Relaxed structures from a DFT study of the aqueous cleavage of the Si-H bond of SiHF2-H by F⁻; 3 further explicit waters

They can include metastable forms and fragments. Learned potentials proposed many of the starting structures.

The reactants' complex (3 F, 8 H, 3 O and 1 Si atoms, charge -1, singlet), relaxed in B3LYP-D4 in a continuum of water:
15
pbc="F F F"
F -0.76 1.855 0.547
Si -1.586 0.872 -0.424
F -0.776 0.761 -1.811
H -1.779 -0.443 0.186
F 0.886 -0.552 0.23
O 2.407 1.273 -0.803
O 0.353 -0.505 2.765
O 0.193 -2.606 -1.186
H -2.835 1.582 -0.745
H 1.829 1.799 -1.374
H 1.808 0.577 -0.413
H 0.027 0.388 2.95
H 0.555 -0.502 1.787
H 0.446 -1.813 -0.635
H -0.765 -2.687 -1.073

The products' complex (3 F, 8 H, 3 O and 1 Si atoms, charge -1, singlet), relaxed in B3LYP-D4 in a continuum of water:
15
pbc="F F F"
F -1.207 0.334 -1.369
Si -0.726 1.562 -0.238
F 0.786 1.528 -0.891
H 2.436 0.497 1.941
F -0.227 2.785 0.862
O -1.032 0.485 1.011
O 0.192 -1.93 -1.937
O -0.122 -2.18 0.885
H -1.734 2.469 -0.817
H 0.066 -2.241 -0.075
H -0.848 0.851 1.89
H -0.275 -1.075 -1.819
H 2.051 -0.136 1.765
H -0.456 -1.262 0.984
H 1.094 -1.687 -2.193

An intermediate (3 F, 8 H, 3 O and 1 Si atoms, charge -1, singlet), relaxed in B3LYP-D4 in a continuum of water:
15
pbc="F F F"
F -1.931 1.411 -0.219
Si -0.467 1.587 0.741
F -0.849 0.189 1.534
H 0.338 1.474 -0.494
F 1 1.708 1.684
O -1.646 -0.965 -1.541
O 2.633 -0.439 0.827
O 0.791 -1.969 -0.652
H -0.986 2.838 1.332
H -1.63 -0.803 -2.496
H -1.833 -0.09 -1.137
H 2.14 0.326 1.179
H 1.966 -0.946 0.311
H 0.54 -2.733 -0.112
H -0.067 -1.587 -0.958

An intermediate (3 F, 8 H, 3 O and 1 Si atoms, charge -1, singlet), relaxed in B3LYP-D4 in a continuum of water:
15
pbc="F F F"
F 0.673 -1.566 -0.874
Si 1.502 -0.055 -1.284
F 2.323 1.432 -1.684
H 2.641 -0.849 -1.809
F -1.976 2.371 1.727
O 1.482 0.353 0.366
O -1.834 -1.702 0.082
O -0.845 0.227 1.758
H 0.339 0.337 -2.119
H -1.339 -0.445 1.224
H 1.917 1.2 0.545
H -0.956 -1.703 -0.364
H 0.029 0.295 1.292
H -1.504 1.471 1.724
H -2.454 -1.366 -0.583
